Relaxed structures: Fm-3m KCl(100) on R-3m CuRhO2(01-12)

2 cells of KCl(100) on 2 of CuRhO2(01-12), with [010] along [01-1-1]; the film is strained by −1.6% and −4.5% in the plane and +0.8% along its normal. The learned potential PET-MAD placed the film on the substrate, for up to three pairs of terminations. DFT then relaxed up to 6 Å on each side of the interface, with the rest of the substrate held and the rest of the film rigid, and the same atoms of each slab alone.

The interface (12 Cl, 18 Cu, 12 K, 36 O and 18 Rh atoms), relaxed in r2SCAN+rVV10:
96
Lattice="0 5.9614 0 -6.1438 0 0 0 0 53.76" pbc="T T F"
O -3.076 1.341 7.434
O -0.004 1.341 7.434
Rh -4.612 2.519 7.907
Rh -1.54 2.519 7.907
Cu -3.076 5.627 8.095
Cu -0.004 5.627 8.095
O -3.076 3.828 8.427
O -0.004 3.828 8.427
O -4.607 2.162 9.869
O -1.535 2.162 9.869
Cu -4.605 0.379 10.331
Cu -1.533 0.379 10.331
Rh -3.073 3.388 10.423
Rh -0.001 3.388 10.423
O -4.609 4.618 10.968
O -1.537 4.618 10.968
O -3.072 2.958 12.431
O 0 2.958 12.431
Cu -3.072 1.212 12.975
Cu 0 1.212 12.975
Rh -4.608 4.193 12.975
Rh -1.536 4.193 12.975
O -3.072 5.429 13.519
O 0 5.429 13.519
O -4.608 3.749 14.971
O -1.536 3.749 14.971
Cu -4.608 2.004 15.515
Cu -1.536 2.004 15.515
Rh -3.072 4.985 15.515
Rh 0 4.985 15.515
O -4.608 0.259 16.059
O -1.536 0.259 16.059
O -3.072 4.541 17.511
O 0 4.541 17.511
Cu -3.072 2.796 18.055
Cu 0 2.796 18.055
Rh -4.608 5.776 18.055
Rh -1.536 5.776 18.055
O -3.072 1.05 18.599
O 0 1.05 18.599
O -4.608 5.332 20.051
O -1.536 5.332 20.051
Rh -3.072 0.606 20.595
Rh 0 0.606 20.595
Cu -4.608 3.587 20.595
Cu -1.536 3.587 20.595
O -4.608 1.841 21.138
O -1.536 1.841 21.138
O -3.072 0.163 22.591
O 0 0.163 22.591
Rh -4.608 1.398 23.134
Rh -1.536 1.398 23.134
Cu -3.072 4.378 23.134
Cu 0 4.378 23.134
O -3.072 2.633 23.678
O 0 2.633 23.678
O -1.536 0.944 25.129
O -4.607 0.955 25.121
Rh -3.066 2.182 25.686
Rh -0.005 2.182 25.686
Cu -4.607 5.175 25.72
Cu -1.536 5.164 25.748
O -4.607 3.414 26.266
O -1.535 3.388 26.281
O -3.048 1.675 27.645
O -0.023 1.675 27.645
Cu -6.058 5.817 27.819
Cu -3.156 5.817 27.82
Rh -4.607 2.87 28.203
Rh -1.535 3.006 28.273
O -6.094 4.194 28.623
O -3.12 4.194 28.623
K -1.53 0.143 30.408
Cl -4.606 1.405 30.365
Cl -1.535 3.04 30.805
K -4.605 4.313 30.853
Cl -1.519 0.481 33.673
K -4.591 0.819 33.682
K -1.522 3.476 33.799
Cl -4.594 3.783 33.869
Cl -4.59 0.641 36.901
K -1.518 0.641 36.901
K -4.59 3.622 36.901
Cl -1.518 3.622 36.901
K -4.59 0.641 40.045
Cl -1.518 0.641 40.045
Cl -4.59 3.622 40.045
K -1.518 3.622 40.045
Cl -4.583 0.648 43.188
K -1.508 0.648 43.187
K -4.58 3.628 43.187
Cl -1.512 3.629 43.188
K -4.586 0.646 46.303
Cl -1.515 0.647 46.328
Cl -4.587 3.628 46.328
K -1.514 3.627 46.303

The strained slab of Fm-3m KCl(100) alone (12 Cl and 12 K atoms), relaxed in r2SCAN+rVV10:
24
Lattice="0 5.9614 0 -6.1438 0 0 0 0 28.8" pbc="T T F"
Cl -1.512 3.619 6.547
Cl -4.58 0.632 6.554
K -1.508 0.634 6.58
K -4.585 3.616 6.573
K -4.577 0.626 9.687
Cl -1.503 0.64 9.69
Cl -4.576 3.606 9.689
K -1.514 3.62 9.686
Cl -4.588 0.633 12.826
K -1.516 0.633 12.826
K -4.588 3.613 12.826
Cl -1.516 3.613 12.826
K -4.588 0.633 15.97
Cl -1.516 0.633 15.97
Cl -4.588 3.613 15.97
K -1.516 3.613 15.97
Cl -4.581 0.639 19.113
K -1.505 0.639 19.112
K -4.577 3.619 19.112
Cl -1.509 3.62 19.113
K -4.584 0.637 22.228
K -1.512 3.618 22.228
Cl -1.512 0.638 22.253
Cl -4.584 3.619 22.253
